Relaxed structures from a DFT study of Si on Lu's site paired with one Lu vacancy in LuSi (Cmcm)

They can include metastable forms and reference structures, such as a clean host or a free molecule. Learned potentials proposed many of the starting structures, and made any amorphous part.

A periodic cell (Lu46Si49), relaxed in r2SCAN:
95
Lattice="-8.2702 10.2317 0 8.2702 10.2317 0 8.2702 0 -11.2452" pbc="T T T"
Lu 6.192 3.813 -10.406
Lu 4.146 8.749 -10.351
Lu 10.37 3.665 -10.312
Si 8.278 5.871 -10.321
Lu 12.444 8.811 -10.308
Si 2.073 11.022 -10.314
Si 6.2 11.028 -10.293
Si 10.356 11.024 -10.301
Si 14.49 11.071 -10.311
Lu 6.204 13.901 -10.29
Lu 10.3 13.887 -10.285
Si 8.253 16.144 -10.301
Si 4.141 16.163 -10.304
Lu 8.271 19.028 -10.312
Si 4.026 5.887 -10.249
Si 8.282 4.302 -8.461
Lu 6.222 6.571 -8.466
Lu 10.32 6.569 -8.465
Si 6.241 9.45 -8.46
Si 10.307 9.453 -8.457
Si 4.141 4.289 -8.424
Lu 2.041 6.554 -8.427
Si 2.079 9.419 -8.442
Lu 8.276 11.623 -8.44
Lu 0.012 11.667 -8.434
Lu 4.132 11.663 -8.438
Lu 12.419 11.671 -8.437
Si 8.26 14.534 -8.418
Si 4.136 14.55 -8.434
Lu 6.208 16.789 -8.423
Si 6.214 19.678 -8.438
Lu 2.067 3.666 -6.559
Lu 6.213 3.679 -6.571
Si 4.145 5.916 -6.577
Si 8.267 5.924 -6.595
Lu 0.003 8.791 -6.563
Lu 4.143 8.794 -6.564
Si -2.062 11.046 -6.565
Si 2.073 11.024 -6.56
Si 6.196 11.037 -6.557
Si 10.358 11.023 -6.558
Lu 2.062 13.903 -6.568
Lu 6.201 13.899 -6.562
Si 4.12 16.147 -6.566
Lu 4.138 19.026 -6.579
Lu 8.277 8.801 -6.539
Si 8.267 16.147 -6.542
Lu 4.145 1.429 -4.689
Si 0.007 4.301 -4.672
Si 4.145 4.315 -4.697
Lu 2.075 6.545 -4.681
Lu 6.205 6.559 -4.697
Si -2.066 9.409 -4.663
Si 2.065 9.416 -4.675
Si 6.202 9.441 -4.68
Si 10.36 9.421 -4.675
Lu 0.003 11.662 -4.693
Lu 4.132 11.664 -4.685
Lu 8.282 11.675 -4.672
Si -0.008 14.534 -4.696
Si 4.132 14.517 -4.705
Lu 2.046 16.788 -4.693
Lu 6.197 16.774 -4.692
Si 4.035 16.118 -2.864
Si 2.085 0.793 -2.809
Lu 2.102 3.67 -2.814
Si 0.009 5.889 -2.795
Si 4.143 5.925 -2.812
Lu -0.009 8.774 -2.8
Lu 4.14 8.804 -2.796
Lu 8.271 8.8 -2.812
Si -2.073 11.049 -2.824
Si 2.079 11.024 -2.806
Si 6.207 11.073 -2.816
Lu -2.066 13.917 -2.826
Lu 2.034 13.897 -2.827
Si -0.015 16.148 -2.817
Lu -4.09 8.744 -2.748
Lu 6.187 14.032 -2.727
Lu 0.012 1.459 -0.949
Si 0.072 4.325 -0.939
Si 4.158 4.319 -0.934
Si -2.788 6.45 -0.926
Lu 2.091 6.568 -0.93
Si -6.196 9.418 -0.94
Si -1.998 9.531 -0.93
Si 2.035 9.455 -0.908
Si 6.214 9.456 -0.942
Lu 0.009 11.618 -0.914
Lu -4.124 11.66 -0.929
Lu 4.146 11.683 -0.931
Si -0.018 14.532 -0.936
Si 4.023 14.506 -0.935
Lu -2.063 16.797 -0.934
Lu 2.039 16.771 -0.933

A periodic cell (Lu46Si49), relaxed in r2SCAN:
95
Lattice="-8.2702 10.2317 0 8.2702 10.2317 0 8.2702 0 -11.2452" pbc="T T T"
Lu 4.196 8.73 -10.389
Lu 8.211 8.73 -10.389
Lu 6.204 3.712 -10.314
Lu 10.365 3.66 -10.314
Si 4.158 5.839 -10.321
Si 8.25 5.839 -10.321
Lu 12.405 8.793 -10.315
Si 2.078 11.019 -10.329
Si 6.204 11.042 -10.294
Si 10.33 11.019 -10.329
Si 14.474 11.054 -10.328
Lu 6.204 13.91 -10.293
Lu 10.313 13.892 -10.314
Si 4.141 16.146 -10.294
Si 8.267 16.146 -10.294
Lu 8.273 19.025 -10.315
Lu 2.076 6.544 -8.45
Lu 10.332 6.544 -8.45
Si 2.096 9.411 -8.462
Si 6.204 9.391 -8.467
Si 10.311 9.411 -8.462
Si 4.108 4.296 -8.426
Si 8.3 4.296 -8.426
Lu 6.204 6.535 -8.416
Lu 4.145 11.649 -8.446
Lu 8.263 11.649 -8.446
Lu 0.019 11.659 -8.445
Lu 12.389 11.659 -8.445
Si 4.142 14.533 -8.412
Si 8.266 14.533 -8.412
Lu 6.204 16.788 -8.438
Si 6.204 19.651 -8.441
Lu 6.204 3.676 -6.561
Si 4.122 5.92 -6.56
Si 8.286 5.92 -6.56
Lu 0.01 8.789 -6.575
Lu 4.139 8.79 -6.559
Lu 8.269 8.79 -6.559
Si -2.066 11.04 -6.589
Si 2.089 11.022 -6.57
Si 10.319 11.022 -6.57
Lu 4.127 19.021 -6.575
Lu 2.044 3.673 -6.53
Si 6.204 11.053 -6.545
Lu 2.093 13.905 -6.53
Lu 6.204 13.915 -6.549
Si 4.135 16.146 -6.539
Si 8.273 16.146 -6.539
Lu 4.126 1.446 -4.719
Si 4.134 4.308 -4.694
Lu 6.204 6.548 -4.701
Si 2.072 9.433 -4.686
Si 6.204 9.425 -4.689
Si 10.335 9.433 -4.686
Si -2.066 9.461 -4.727
Lu 0.012 11.678 -4.719
Lu 4.15 11.687 -4.678
Lu 8.258 11.687 -4.678
Si 0.004 14.54 -4.694
Si -0.05 4.359 -4.623
Lu 2.041 6.56 -4.637
Si 4.188 14.59 -4.623
Lu 2.096 16.791 -4.637
Lu 6.204 16.767 -4.607
Si -2.066 11.097 -2.872
Si 2.066 0.814 -2.822
Lu 2.106 3.683 -2.798
Si 4.141 5.921 -2.813
Lu -4.11 8.797 -2.825
Lu -0.022 8.797 -2.825
Lu 4.141 8.79 -2.814
Lu 8.266 8.79 -2.814
Si 2.071 11.046 -2.822
Si 6.204 10.984 -2.815
Lu -2.066 13.933 -2.833
Lu 2.031 13.914 -2.798
Si -0.004 16.153 -2.813
Si -0.045 5.91 -2.729
Si 4.182 16.142 -2.729
Si -2.066 7.226 -1.423
Lu -0.003 1.458 -0.952
Si -6.191 9.422 -0.954
Si 2.059 9.422 -0.954
Si -2.066 9.587 -1
Lu -4.13 11.674 -0.953
Lu -0.003 11.674 -0.953
Lu 4.141 11.689 -0.952
Si -0.009 4.313 -0.945
Si 4.159 4.311 -0.93
Lu 2.099 6.545 -0.928
Si 6.204 9.427 -0.939
Si -0.021 14.543 -0.93
Si 4.146 14.544 -0.945
Lu -2.066 16.782 -0.926
Lu 2.039 16.777 -0.928

A periodic cell (Lu46Si49), relaxed in r2SCAN:
95
Lattice="-8.2702 10.2317 0 8.2702 10.2317 0 8.2702 0 -11.2452" pbc="T T T"
Si 4.182 5.91 -10.405
Si 8.224 5.91 -10.406
Lu 10.376 3.682 -10.336
Lu 4.159 8.797 -10.308
Lu 8.249 8.797 -10.308
Lu 12.412 8.788 -10.319
Si 2.066 11.045 -10.312
Si 10.341 11.045 -10.312
Si 14.474 10.983 -10.318
Si 6.204 11.095 -10.262
Lu 6.204 13.932 -10.301
Lu 10.302 13.914 -10.336
Si 4.141 16.152 -10.321
Si 8.267 16.152 -10.321
Lu 8.266 19.02 -10.319
Si 4.188 4.358 -8.51
Si 8.219 4.358 -8.51
Lu 6.203 6.535 -8.525
Lu 2.096 6.559 -8.496
Lu 10.311 6.559 -8.497
Lu -0.013 11.686 -8.455
Lu 12.421 11.686 -8.455
Si 2.064 9.432 -8.448
Si 10.343 9.432 -8.448
Si 6.204 9.461 -8.406
Lu 4.125 11.677 -8.415
Lu 8.282 11.677 -8.415
Si 4.133 14.539 -8.44
Si 8.274 14.539 -8.44
Lu 6.204 16.779 -8.433
Si 6.204 19.656 -8.445
Lu 2.093 3.672 -6.604
Lu 6.204 3.682 -6.584
Si 4.135 5.914 -6.594
Si 8.273 5.914 -6.595
Lu -0.001 8.789 -6.574
Lu 4.127 8.788 -6.558
Lu 8.28 8.788 -6.558
Si 2.048 11.021 -6.564
Si 10.359 11.021 -6.564
Si -2.067 11.051 -6.588
Lu 2.044 13.904 -6.604
Lu 6.204 13.907 -6.574
Si 4.121 16.151 -6.574
Si 8.286 16.15 -6.574
Lu 4.139 19.02 -6.574
Si 6.204 11.04 -6.545
Lu 4.145 1.416 -4.687
Si 0.03 4.295 -4.707
Si 4.142 4.3 -4.721
Lu 2.062 6.543 -4.684
Lu 6.204 6.556 -4.695
Si -2.066 9.39 -4.666
Si 2.041 9.41 -4.671
Si 6.204 9.419 -4.693
Si 10.366 9.41 -4.671
Lu -0.008 11.648 -4.687
Lu 4.119 11.658 -4.689
Lu 8.289 11.658 -4.689
Si -0.005 14.532 -4.721
Si 4.108 14.527 -4.707
Lu 2.075 16.774 -4.683
Lu 6.204 16.765 -4.719
Si 2.078 0.786 -2.804
Lu 2.095 3.659 -2.819
Si -0.021 5.838 -2.813
Si 4.141 5.913 -2.839
Lu 4.135 8.792 -2.819
Lu 8.273 8.792 -2.819
Si -2.066 11.042 -2.839
Si 2.06 11.018 -2.804
Si 6.204 11.053 -2.806
Lu -2.066 13.909 -2.841
Lu 2.043 13.89 -2.819
Lu 6.204 13.942 -2.82
Si -0.004 16.145 -2.839
Si 4.159 16.069 -2.813
Lu -4.075 8.729 -2.745
Lu -0.058 8.729 -2.745
Si 4.158 4.31 -0.959
Lu 2.098 6.544 -0.96
Si 6.204 9.425 -0.95
Si -0.021 14.542 -0.959
Lu -2.066 16.781 -0.963
Lu 2.039 16.776 -0.961
Lu -0.003 1.457 -0.936
Si -0.009 4.311 -0.944
Si -6.192 9.421 -0.934
Si 2.059 9.421 -0.934
Si -2.066 9.582 -0.888
Lu -4.13 11.673 -0.936
Lu -0.003 11.673 -0.936
Lu 4.141 11.688 -0.936
Si 4.147 14.543 -0.944
Si -2.067 7.22 -0.455

A periodic cell (Lu46Si49), relaxed in r2SCAN:
95
Lattice="-8.2702 10.2317 0 8.2702 10.2317 0 8.2702 0 -11.2452" pbc="T T T"
Lu 6.195 3.724 -10.319
Lu 10.361 3.651 -10.277
Si 4.139 5.876 -10.304
Si 8.252 5.876 -10.304
Lu 4.142 8.756 -10.288
Lu 8.248 8.756 -10.288
Lu 12.395 8.785 -10.306
Si 2.078 10.995 -10.303
Si 6.195 11.026 -10.28
Si 10.313 10.994 -10.303
Si 14.465 11.053 -10.311
Lu 10.3 13.882 -10.277
Si 4.144 16.142 -10.26
Si 8.246 16.142 -10.259
Lu 8.266 19.017 -10.306
Lu 6.195 13.898 -10.248
Si 4.113 4.305 -8.427
Si 8.277 4.305 -8.426
Lu 2.03 6.537 -8.38
Lu 6.195 6.537 -8.407
Lu 10.36 6.537 -8.38
Si 2.062 9.41 -8.416
Si 6.195 9.405 -8.424
Si 10.329 9.41 -8.416
Lu 0.01 11.671 -8.447
Lu 4.127 11.657 -8.403
Lu 8.264 11.657 -8.403
Lu 12.381 11.671 -8.446
Si 4.127 14.54 -8.379
Si 8.264 14.54 -8.379
Si 6.195 19.699 -8.448
Lu 6.195 16.796 -8.345
Lu 6.195 3.694 -6.554
Si -2.075 11.098 -6.597
Lu 2.08 3.655 -6.531
Si 4.122 5.915 -6.545
Si 8.268 5.915 -6.545
Lu -0.044 8.787 -6.538
Lu 4.127 8.789 -6.531
Lu 8.263 8.789 -6.531
Si 2.051 11.017 -6.539
Si 6.195 11.047 -6.527
Si 10.339 11.016 -6.539
Lu 2.04 13.887 -6.531
Lu 6.195 13.937 -6.488
Si 4.172 16.126 -6.469
Si 8.218 16.127 -6.469
Lu 4.164 19.019 -6.538
Si -2.074 7.251 -5.026
Lu 4.132 1.437 -4.673
Si 4.148 4.307 -4.668
Lu 6.195 6.554 -4.672
Si 2.029 9.398 -4.661
Si 6.195 9.44 -4.662
Si 10.361 9.398 -4.661
Si -2.075 9.603 -4.698
Lu -0.012 11.669 -4.673
Lu 4.111 11.667 -4.654
Lu 8.279 11.666 -4.654
Si -0.028 14.539 -4.668
Si 0.033 4.286 -4.636
Lu 2.089 6.53 -4.641
Si 4.087 14.517 -4.636
Lu 2.031 16.761 -4.642
Si 2.088 0.76 -2.795
Lu 2.119 3.637 -2.779
Si 0.005 5.812 -2.774
Si 4.147 5.909 -2.784
Lu -4.042 8.686 -2.849
Lu -0.108 8.686 -2.85
Lu 4.13 8.787 -2.792
Lu 8.26 8.787 -2.791
Si 2.032 10.992 -2.795
Si -2.075 11.065 -2.768
Si 6.195 11.053 -2.792
Lu -2.075 13.915 -2.787
Lu 2.002 13.869 -2.778
Lu 6.195 14.009 -2.781
Si 4.117 16.044 -2.775
Si -0.026 16.141 -2.784
Lu 0.012 1.436 -0.929
Si 0.036 4.299 -0.913
Lu 2.092 6.52 -0.928
Si -6.17 9.383 -0.941
Si 2.02 9.383 -0.941
Si 6.195 9.434 -0.924
Si -2.075 9.461 -0.927
Lu -4.131 11.648 -0.917
Lu -0.019 11.648 -0.917
Lu 4.108 11.668 -0.929
Si -4.116 14.527 -0.895
Si -0.034 14.527 -0.895
Si 4.084 14.531 -0.912
Lu -2.075 16.783 -0.904
Lu 2.029 16.752 -0.928

A periodic cell (Lu46Si49), relaxed in r2SCAN:
95
Lattice="-8.2702 10.2317 0 8.2702 10.2317 0 8.2702 0 -11.2452" pbc="T T T"
Si 8.12 8.09 -11.146
Si 8.228 5.783 -10.385
Lu 6.2 3.724 -10.338
Lu 10.331 3.684 -10.317
Si 4.181 5.904 -10.346
Lu 4.119 8.781 -10.276
Lu 12.422 8.803 -10.284
Si 2.055 11.03 -10.299
Si 10.349 11.048 -10.272
Si 14.484 11.042 -10.296
Si 6.19 11.06 -10.271
Lu 6.187 13.91 -10.291
Lu 10.334 13.903 -10.306
Si 8.261 16.143 -10.295
Si 4.12 16.165 -10.307
Lu 8.263 19.023 -10.302
Lu 6.256 6.613 -8.508
Lu 10.291 6.593 -8.477
Si 4.14 4.333 -8.446
Si 8.27 4.308 -8.418
Lu 2.071 6.548 -8.444
Si 2.063 9.428 -8.422
Si 6.246 9.488 -8.43
Si 10.293 9.479 -8.428
Lu 8.269 11.641 -8.418
Lu -0.002 11.668 -8.416
Lu 4.111 11.679 -8.421
Lu 12.423 11.69 -8.424
Si 8.267 14.523 -8.429
Si 4.113 14.557 -8.438
Lu 6.193 16.784 -8.428
Si 6.205 19.667 -8.419
Lu 2.08 3.672 -6.569
Lu 6.206 3.689 -6.564
Si 4.156 5.935 -6.58
Si 8.261 5.941 -6.575
Lu -0.003 8.786 -6.555
Lu 4.142 8.802 -6.563
Lu 2.051 13.917 -6.565
Lu 6.185 13.903 -6.57
Si 8.271 16.146 -6.561
Si 4.104 16.16 -6.567
Lu 4.126 19.033 -6.563
Lu 8.268 8.811 -6.51
Si -2.065 11.041 -6.545
Si 2.056 11.032 -6.536
Si 6.174 11.039 -6.532
Si 10.36 11.03 -6.535
Lu 4.154 1.431 -4.656
Si 0.009 4.305 -4.694
Si 4.143 4.318 -4.694
Lu 2.064 6.541 -4.685
Lu 6.195 6.556 -4.669
Si -2.066 9.41 -4.659
Si 2.055 9.416 -4.663
Si 6.182 9.426 -4.663
Si 10.356 9.415 -4.66
Lu -0.006 11.658 -4.663
Lu 4.109 11.672 -4.653
Lu 8.268 11.668 -4.666
Si -0.006 14.531 -4.679
Si 4.107 14.549 -4.684
Lu 2.065 16.778 -4.66
Lu 6.194 16.769 -4.706
Si 2.074 0.793 -2.795
Lu 2.081 3.662 -2.82
Si -0.05 5.855 -2.813
Si 4.13 5.913 -2.807
Lu -0.011 8.745 -2.772
Lu -4.102 8.766 -2.765
Lu 4.092 8.791 -2.756
Lu 8.263 8.789 -2.8
Si -2.053 11.015 -2.787
Si 2.05 11.009 -2.771
Si 6.192 11.048 -2.799
Lu -2.071 13.894 -2.799
Lu 2.047 13.886 -2.791
Lu 6.187 13.941 -2.808
Si -0.012 16.138 -2.806
Si 4.167 16.116 -2.782
Si 0.001 4.25 -0.984
Lu 0 1.418 -0.944
Si 4.131 4.305 -0.932
Lu 2.059 6.545 -0.948
Si -6.193 9.41 -0.925
Si 6.189 9.431 -0.927
Lu -0.01 11.62 -0.874
Lu -4.135 11.655 -0.91
Lu 4.134 11.683 -0.913
Si -0.017 14.539 -0.927
Si 4.121 14.547 -0.94
Lu -2.072 16.784 -0.928
Lu 2.033 16.771 -0.932
Si -2.005 9.403 -0.84
Si 1.982 9.401 -0.829

A periodic cell (Lu46Si49), relaxed in r2SCAN:
95
Lattice="-8.2702 10.2317 0 8.2702 10.2317 0 8.2702 0 -11.2452" pbc="T T T"
Lu 6.219 3.925 -10.372
Lu 10.409 3.662 -10.269
Si 4.082 5.875 -10.314
Lu 4.16 8.749 -10.302
Lu 8.202 8.708 -10.329
Lu 12.41 8.817 -10.3
Si 2.072 11.021 -10.296
Si 10.311 11.02 -10.302
Si 6.187 11.057 -10.288
Si 14.466 11.096 -10.304
Lu 6.194 13.929 -10.294
Lu 10.271 13.898 -10.297
Si 4.161 16.168 -10.299
Si 8.234 16.161 -10.299
Lu 8.251 19.045 -10.298
Si 8.421 5.86 -10.232
Si 4.107 4.34 -8.457
Si 8.293 4.296 -8.418
Lu 2.017 6.545 -8.434
Lu 10.401 6.56 -8.412
Si 2.076 9.415 -8.432
Si 10.313 9.421 -8.44
Si 6.191 9.473 -8.438
Lu 0.002 11.684 -8.428
Lu 4.132 11.674 -8.418
Lu 8.253 11.667 -8.425
Lu 12.392 11.703 -8.438
Si 4.163 14.557 -8.404
Si 8.241 14.55 -8.415
Lu 6.197 16.81 -8.406
Si 6.195 19.704 -8.433
Lu 2.052 3.673 -6.565
Lu 6.196 3.732 -6.594
Si 4.162 5.902 -6.599
Si 8.239 5.893 -6.592
Lu -0.014 8.804 -6.562
Lu 4.137 8.789 -6.551
Lu 8.248 8.779 -6.566
Si 2.064 11.023 -6.55
Si 10.324 11.025 -6.567
Si -2.075 11.068 -6.562
Lu 4.135 19.041 -6.559
Si 6.194 11.047 -6.545
Lu 2.085 13.904 -6.549
Lu 6.197 13.914 -6.529
Si 4.147 16.159 -6.521
Si 8.259 16.153 -6.534
Lu 4.124 1.44 -4.694
Si -0.002 4.288 -4.682
Si 4.132 4.326 -4.712
Lu 2.085 6.561 -4.694
Lu 6.197 6.562 -4.686
Si -2.074 9.413 -4.655
Si 2.053 9.426 -4.67
Si 6.195 9.436 -4.687
Si 10.329 9.424 -4.685
Lu -0.01 11.665 -4.685
Lu 4.123 11.675 -4.664
Lu 8.268 11.662 -4.682
Si -0.001 14.552 -4.703
Lu 2.053 16.781 -4.683
Lu 6.201 16.786 -4.658
Si 4.128 14.552 -4.644
Si 2.062 0.795 -2.804
Lu 2.107 3.671 -2.832
Si 0.108 5.883 -2.84
Si 4.148 5.932 -2.822
Lu -0.038 8.745 -2.751
Lu -4.142 8.788 -2.804
Lu 4.133 8.814 -2.798
Lu 8.256 8.811 -2.801
Si 2.046 11.024 -2.794
Si -2.082 11.055 -2.825
Si 6.197 11.098 -2.796
Lu -2.075 13.921 -2.826
Lu 2.025 13.901 -2.809
Si 4.108 16.138 -2.775
Si -0.021 16.16 -2.823
Lu 6.216 14.046 -2.7
Lu 0.002 1.455 -0.921
Si 0.147 4.264 -0.921
Si 4.157 4.321 -0.938
Si -1.33 6.395 -0.872
Lu 2.107 6.543 -0.929
Si -6.2 9.423 -0.922
Si 2.044 9.422 -0.917
Si -2.105 9.518 -0.921
Si 6.194 9.478 -0.929
Lu -4.146 11.678 -0.933
Lu -0.029 11.657 -0.93
Lu 4.116 11.705 -0.924
Si -0.038 14.548 -0.938
Si 4.041 14.559 -0.926
Lu -2.072 16.813 -0.941
Lu 2.005 16.778 -0.925

A periodic cell (Lu46Si49), relaxed in r2SCAN:
95
Lattice="-8.2702 10.2317 0 8.2702 10.2317 0 8.2702 0 -11.2452" pbc="T T T"
Lu 6.218 3.842 -10.438
Lu 8.237 8.745 -10.369
Lu 10.356 3.685 -10.304
Si 4.12 5.904 -10.346
Si 8.38 5.892 -10.276
Lu 4.121 8.791 -10.312
Lu 12.402 8.813 -10.31
Si 2.046 11.04 -10.316
Si 6.187 11.049 -10.297
Si 10.329 11.035 -10.322
Si 14.464 11.095 -10.335
Lu 6.191 13.922 -10.291
Lu 10.311 13.914 -10.326
Si 4.145 16.162 -10.301
Si 8.252 16.16 -10.301
Lu 8.253 19.042 -10.311
Si 4.126 4.317 -8.469
Si 6.196 9.405 -8.466
Si 8.263 4.287 -8.437
Lu 2.055 6.555 -8.445
Lu 6.202 6.557 -8.437
Lu 10.353 6.567 -8.428
Si 2.059 9.431 -8.44
Si 10.322 9.432 -8.449
Lu -0.01 11.668 -8.431
Lu 4.122 11.666 -8.432
Lu 8.26 11.659 -8.44
Lu 12.396 11.678 -8.441
Si 4.131 14.55 -8.417
Si 8.263 14.541 -8.425
Lu 6.196 16.801 -8.431
Si 6.193 19.677 -8.439
Lu 2.063 3.677 -6.558
Lu 6.195 3.671 -6.572
Si 4.133 5.92 -6.591
Si 8.269 5.914 -6.575
Lu -0.011 8.788 -6.56
Lu 4.127 8.802 -6.567
Lu 8.26 8.797 -6.56
Si -2.077 11.036 -6.567
Si 10.323 11.034 -6.562
Lu 6.194 13.912 -6.57
Si 8.274 16.145 -6.55
Lu 4.127 19.026 -6.562
Si 2.059 11.032 -6.549
Si 6.194 11.057 -6.546
Lu 2.066 13.908 -6.545
Si 4.126 16.153 -6.536
Lu 4.131 1.427 -4.692
Si -0.042 4.313 -4.665
Si 4.145 4.314 -4.711
Lu 2.098 6.567 -4.698
Lu 6.196 6.553 -4.717
Si -2.076 9.39 -4.662
Si 2.052 9.432 -4.673
Si 6.193 9.429 -4.691
Si 10.333 9.429 -4.68
Lu -0.019 11.652 -4.685
Lu 4.133 11.683 -4.681
Lu 8.253 11.676 -4.68
Si -0.017 14.538 -4.701
Lu 2.047 16.787 -4.671
Si 4.156 14.575 -4.646
Lu 6.204 16.712 -4.626
Si 0.134 5.886 -2.867
Si 2.057 0.804 -2.816
Lu 2.127 3.679 -2.838
Si 4.159 5.923 -2.825
Lu -0.041 8.73 -2.755
Lu -4.137 8.761 -2.797
Lu 4.136 8.797 -2.816
Lu 8.251 8.795 -2.816
Si -2.084 11.035 -2.826
Si 2.054 11.039 -2.813
Si 6.19 10.994 -2.817
Lu -2.08 13.914 -2.83
Lu 2.005 13.914 -2.814
Si -0.037 16.148 -2.823
Si 4.103 16.12 -2.792
Lu -0.02 1.463 -0.961
Si 0.051 4.312 -0.995
Si -1.358 6.448 -0.992
Lu 4.133 11.713 -0.956
Si 4.1 14.587 -0.977
Lu 2.01 16.78 -0.952
Si 4.148 4.315 -0.934
Lu 2.101 6.553 -0.949
Si -6.218 9.431 -0.943
Si 2.063 9.439 -0.946
Si 6.192 9.445 -0.937
Si -2.107 9.516 -0.93
Lu -4.151 11.68 -0.941
Lu -0.027 11.664 -0.942
Si -0.04 14.547 -0.935
Lu -2.075 16.794 -0.929

A periodic cell (Lu46Si49), relaxed in r2SCAN:
95
Lattice="-8.2702 10.2317 0 8.2702 10.2317 0 8.2702 0 -11.2452" pbc="T T T"
Lu 6.204 3.848 -10.453
Lu 10.354 3.683 -10.313
Si 4.106 5.91 -10.336
Si 8.302 5.91 -10.336
Lu 4.143 8.779 -10.325
Lu 8.264 8.779 -10.325
Lu 12.415 8.81 -10.308
Si 2.061 11.035 -10.317
Si 10.347 11.035 -10.317
Si 6.204 11.054 -10.291
Si 14.474 11.09 -10.335
Lu 6.204 13.923 -10.289
Lu 10.324 13.915 -10.314
Si 4.15 16.16 -10.301
Si 8.258 16.16 -10.301
Lu 8.263 19.042 -10.308
Si 4.134 4.32 -8.459
Si 8.274 4.32 -8.458
Si 6.204 9.406 -8.459
Lu 2.059 6.557 -8.438
Lu 6.204 6.556 -8.43
Lu 10.348 6.557 -8.438
Si 2.068 9.431 -8.441
Si 10.339 9.431 -8.441
Lu -0.002 11.679 -8.438
Lu 4.133 11.664 -8.433
Lu 8.275 11.664 -8.433
Lu 12.409 11.678 -8.438
Si 4.136 14.549 -8.423
Si 8.271 14.549 -8.423
Lu 6.204 16.801 -8.43
Si 6.204 19.679 -8.437
Lu 2.071 3.676 -6.555
Lu 6.204 3.673 -6.571
Si 4.132 5.918 -6.578
Si 8.275 5.918 -6.578
Lu -0.004 8.789 -6.559
Lu 4.134 8.8 -6.561
Lu 8.274 8.8 -6.561
Si -2.066 11.039 -6.568
Si 2.068 11.032 -6.553
Si 10.34 11.032 -6.553
Lu 2.067 13.907 -6.555
Lu 6.204 13.91 -6.571
Lu 4.142 19.021 -6.559
Si 6.204 11.057 -6.54
Si 4.131 16.144 -6.547
Si 8.276 16.144 -6.547
Lu 4.145 1.421 -4.686
Si -0.019 4.317 -4.663
Si 4.149 4.308 -4.705
Lu 2.076 6.556 -4.681
Lu 6.204 6.55 -4.712
Si -2.066 9.378 -4.657
Si 2.057 9.426 -4.676
Si 6.204 9.426 -4.69
Si 10.351 9.426 -4.676
Lu -0.008 11.652 -4.686
Lu 4.141 11.677 -4.674
Lu 8.266 11.677 -4.674
Si -0.011 14.539 -4.704
Si 4.156 14.548 -4.663
Lu 2.062 16.787 -4.681
Lu 6.204 16.699 -4.623
Si 2.075 0.798 -2.81
Lu 2.123 3.671 -2.825
Si 0.047 5.885 -2.818
Si 4.155 5.916 -2.825
Lu -4.114 8.761 -2.773
Lu -0.019 8.761 -2.772
Lu 4.143 8.79 -2.815
Lu 8.265 8.79 -2.815
Si -2.067 11.028 -2.818
Si 2.063 11.029 -2.81
Si 6.204 10.988 -2.816
Lu -2.066 13.911 -2.829
Lu 2.015 13.902 -2.825
Si -0.018 16.148 -2.825
Si 4.091 16.116 -2.818
Si -2.066 5.931 -1.419
Lu -0.005 1.459 -0.961
Si 0.038 4.318 -0.983
Lu 4.142 11.691 -0.961
Si 4.1 14.55 -0.983
Si 4.158 4.312 -0.933
Lu 2.116 6.546 -0.945
Si -6.204 9.426 -0.939
Si 2.071 9.426 -0.939
Si 6.204 9.438 -0.937
Si -2.067 9.514 -0.918
Lu -4.128 11.671 -0.935
Lu -0.005 11.671 -0.935
Si -0.021 14.544 -0.933
Lu -2.067 16.787 -0.934
Lu 2.022 16.777 -0.945
